Relaxed surfaces of CsScHf3O8 (Cm)

Miller indices refer to the conventional cell with roughly a = 15.3 Å, b = 3.3 Å, c = 10.8 Å, beta = 135.0°. A slab's termination, or an adsorbate's site, needn't be the most stable one. Unless it was free, the lattice is the bulk crystal's, which may come from another functional.

A (20-1) slab (4 Cs, 12 Hf, 32 O and 4 Sc atoms), relaxed in r2SCAN with the first 22 atoms held:
52
Lattice="6.4874 0 0 -1.6218 7.659 0 0 0 31.4862" pbc="T T F"
O 1.622 2.26 12.915
O 4.866 2.26 12.915
O 1.622 7.215 12.957
O 4.866 7.215 12.957
O 0 4.807 13.473
O 3.244 4.807 13.473
Hf 1.622 3.741 14.251
Hf 4.866 3.741 14.251
O 0 2.83 15.303
O 3.244 2.83 15.303
Cs 1.622 0.012 15.743
Cs 4.866 0.012 15.743
O 1.622 4.827 16.104
O 4.866 4.827 16.104
Hf 0 3.879 17.128
Hf 3.244 3.879 17.128
O 1.622 2.863 17.915
O 4.866 2.863 17.915
O 0 0.373 18.477
O 3.244 0.373 18.477
O 0 5.407 18.506
O 3.244 5.407 18.506
Cs 4.891 7.482 8.401
O -0.032 4.688 8.522
O 3.276 4.686 8.519
Hf 1.624 4.082 9.528
Hf 4.863 3.995 9.588
O 0.019 2.802 10.241
O 3.221 2.846 10.28
O 1.605 0.372 10.938
O 4.883 0.376 10.935
O 1.62 5.401 10.976
O 4.868 5.411 10.956
Sc 0.005 1.476 11.827
Sc 3.238 1.459 11.774
Hf 0.003 6.361 12.036
Hf 3.241 6.364 12.033
Sc 1.626 1.37 19.372
Sc 4.862 1.371 19.37
Hf 1.626 6.297 19.623
Hf 4.862 6.271 19.562
O 3.246 2.262 20.441
O -0.003 2.248 20.466
O -0.014 7.223 20.493
O 3.258 7.232 20.489
O 1.645 4.844 21.083
O 4.846 4.883 21.11
Hf 0.001 3.649 21.793
Hf 3.241 3.562 21.853
O 1.588 3.008 22.878
O 4.898 3.017 22.881
Cs -0.019 0.266 23.043

A (010) slab (7 Cs, 21 Hf, 56 O and 7 Sc atoms), relaxed in r2SCAN:
91
Lattice="10.7506 0 0 -0.1499 10.762 0 0 0 26.1111" pbc="T T F"
Cs 5.561 5.243 7.744
O 2.249 1.924 8.112
O 5.116 1.919 8.125
O 8.842 2.245 8.185
O 1.803 5.687 8.188
O 1.757 8.519 8.184
O 5.55 8.911 8.19
O 8.769 5.079 8.253
O 8.413 8.948 8.29
Hf 6.997 1.599 8.453
Hf 1.641 3.724 8.453
Sc 8.971 7.046 8.474
Hf 3.615 9.123 8.464
Cs 0.037 0.009 9.238
Hf 1.559 7.076 9.644
Sc 3.677 1.762 9.655
Hf 8.972 3.717 9.657
Hf 7 8.968 9.676
O 6.965 3.067 9.804
O 3.037 3.796 9.818
O 7.483 7 9.823
O 3.63 7.697 9.819
O 7.1 0.332 9.924
O 0.299 3.566 9.871
O 10.318 7.149 9.876
O 3.461 10.422 9.884
Cs 5.309 5.428 11.325
O 2.248 1.781 11.414
O 4.937 1.892 11.397
O 8.825 4.922 11.405
O 1.773 5.801 11.4
O 1.633 8.456 11.428
O 5.628 8.889 11.437
O 8.296 9.032 11.432
Hf 6.925 1.719 11.513
O 8.931 2.284 11.453
Hf 1.718 3.698 11.507
Sc 8.895 7.005 11.497
Hf 3.607 9.067 11.515
Cs 10.739 0 13.056
O 7.068 0.382 13.056
Sc 3.629 1.703 13.056
O 6.959 3.126 13.056
O 0.34 3.617 13.056
Hf 9.009 3.678 13.056
O 3.052 3.786 13.056
O 7.492 7.02 13.056
Hf 1.499 7.088 13.056
O 10.254 7.119 13.056
O 3.593 7.667 13.056
Hf 7.011 9 13.056
O 3.46 10.377 13.056
Hf 6.925 1.719 14.598
Hf 1.718 3.698 14.604
Sc 8.895 7.005 14.614
Hf 3.607 9.067 14.596
O 2.248 1.781 14.697
O 4.937 1.892 14.714
O 8.931 2.284 14.658
O 8.825 4.922 14.706
O 1.773 5.801 14.711
O 1.633 8.456 14.683
O 5.628 8.889 14.674
O 8.296 9.032 14.68
Cs 5.309 5.428 14.786
O 7.1 0.332 16.187
O 0.299 3.566 16.24
O 10.318 7.149 16.235
O 3.461 10.422 16.227
O 6.965 3.067 16.307
O 3.037 3.796 16.293
O 7.483 7 16.288
O 3.63 7.697 16.292
Hf 7 8.968 16.435
Sc 3.677 1.762 16.456
Hf 8.972 3.717 16.454
Hf 1.559 7.076 16.467
Cs 0.037 0.009 16.873
Sc 8.971 7.046 17.637
Hf 3.615 9.123 17.647
Hf 6.997 1.599 17.658
Hf 1.641 3.724 17.658
O 8.413 8.948 17.821
O 8.842 2.245 17.926
O 8.769 5.079 17.858
O 1.803 5.687 17.923
O 1.757 8.519 17.927
O 5.55 8.911 17.921
O 2.249 1.924 17.999
O 5.116 1.919 17.986
Cs 5.561 5.243 18.367

A (20-1) slab (2 Cs, 6 Hf, 16 O and 2 Sc atoms), relaxed in r2SCAN with the first 11 atoms held:
26
Lattice="3.2437 0 0 -1.6218 7.659 0 0 0 31.0462" pbc="T T F"
O 1.622 2.26 12.915
O 1.622 7.215 12.957
O 0 4.807 13.473
Hf 1.622 3.741 14.251
O 0 2.83 15.303
Cs 1.622 0.012 15.743
O 1.622 4.827 16.104
Hf 0 3.879 17.128
O 1.622 2.863 17.915
O 0 0.373 18.477
O 0 5.407 18.506
Cs 1.622 7.501 8.515
O 0 4.799 8.602
Hf 1.622 4.014 9.596
O 0 2.778 10.221
O 1.622 0.344 10.912
O 1.622 5.385 10.989
Sc 0 1.464 11.876
Hf 0 6.335 12.103
Sc 1.622 1.363 19.455
Hf 1.622 6.283 19.659
O 0 2.267 20.443
O 0 7.217 20.476
O 1.622 4.806 21.046
Hf 0 3.583 21.872
O 1.622 3.091 22.91

A (100) slab (4 Cs, 12 Hf, 32 O and 4 Sc atoms), relaxed in r2SCAN with the first 22 atoms held:
52
Lattice="6.4874 0 0 0 10.7506 0 0 0 27.142" pbc="T T F"
O 0 5.815 11.746
O 3.244 5.815 11.746
Hf 0 3.76 11.84
Hf 3.244 3.76 11.84
Hf 1.622 7.19 11.846
Hf 4.866 7.19 11.846
O 0 8.503 11.909
O 3.244 8.503 11.909
O 1.622 3.589 13.114
O 4.866 3.589 13.114
Cs 1.622 0.034 13.571
Cs 4.866 0.034 13.571
O 1.622 7.152 13.968
O 4.866 7.152 13.968
Sc 1.622 3.616 15.203
Sc 4.866 3.616 15.203
O 0 2.212 15.263
O 3.244 2.212 15.263
Hf 0 6.94 15.27
Hf 3.244 6.94 15.27
O 0 4.948 15.36
O 3.244 4.948 15.36
Cs 0 5.209 8.375
O 3.244 1.907 8.64
O 0 2.014 8.647
Hf 1.628 1.744 9.781
Hf 4.859 1.744 9.781
O 1.605 7.773 9.891
O 4.883 7.773 9.891
O 1.625 10.419 9.889
O 4.862 10.419 9.889
Sc 3.244 9.149 9.976
Sc 0 9.175 10
O 1.609 3.767 10.476
O 4.879 3.767 10.476
O 0 1.75 11.346
O 3.244 1.764 11.336
O 0 8.994 15.814
O 3.244 8.97 15.819
O 1.608 6.971 16.65
O 4.88 6.971 16.65
Hf 0 1.634 17.093
Hf 3.244 1.68 17.116
O 1.631 0.339 17.226
O 4.857 0.339 17.226
Hf 1.629 8.947 17.329
Hf 4.859 8.947 17.329
O 1.603 2.925 17.391
O 4.884 2.925 17.391
O 0 8.738 18.488
O 3.244 8.86 18.493
Cs 0 5.534 18.736

A (001) slab (4 Cs, 12 Hf, 32 O and 4 Sc atoms), relaxed in r2SCAN with the first 22 atoms held:
52
Lattice="6.4874 0 0 -1.6218 7.5531 0 0 0 31.698" pbc="T T F"
O 0 2.214 12.996
O 3.244 2.214 12.996
O 0 7.155 13.032
O 3.244 7.155 13.032
O 1.622 4.768 13.604
O 4.866 4.768 13.604
Sc 0 3.722 14.442
Sc 3.244 3.722 14.442
O 1.622 2.779 15.485
O 4.866 2.779 15.485
Cs 0 0.046 15.849
Cs 3.244 0.046 15.849
O 0 4.813 16.309
O 3.244 4.813 16.309
Hf 1.622 3.847 17.2
Hf 4.866 3.847 17.2
O 0 2.811 18.109
O 3.244 2.811 18.109
O 1.622 0.409 18.692
O 4.866 0.409 18.692
O 1.622 5.332 18.716
O 4.866 5.332 18.716
Cs 3.27 7.417 8.48
O 1.653 4.621 8.607
O 4.835 4.61 8.604
Hf 0.003 4.033 9.596
Hf 3.241 3.944 9.654
O 4.886 2.749 10.37
O 1.598 2.789 10.397
O 3.247 5.329 11.04
O -0.013 0.396 11.06
O 3.257 0.403 11.055
O -0.003 5.322 11.058
Hf 1.618 1.444 11.949
Hf 4.868 1.466 12.003
Hf 1.619 6.149 12.222
Hf 4.868 6.149 12.223
Hf 0.002 1.4 19.664
Hf 3.241 1.399 19.661
Hf 0.003 6.078 19.897
Hf 3.241 6.064 19.861
O 1.624 2.234 20.611
O 4.863 2.22 20.633
O 1.631 7.165 20.689
O 4.856 7.162 20.691
O 0.017 4.785 21.325
O 3.232 4.832 21.356
Sc 1.615 3.48 22.237
Sc 4.867 3.602 22.163
O -0.042 2.863 23.119
O 3.281 2.877 23.121
Cs 4.842 0.344 23.458
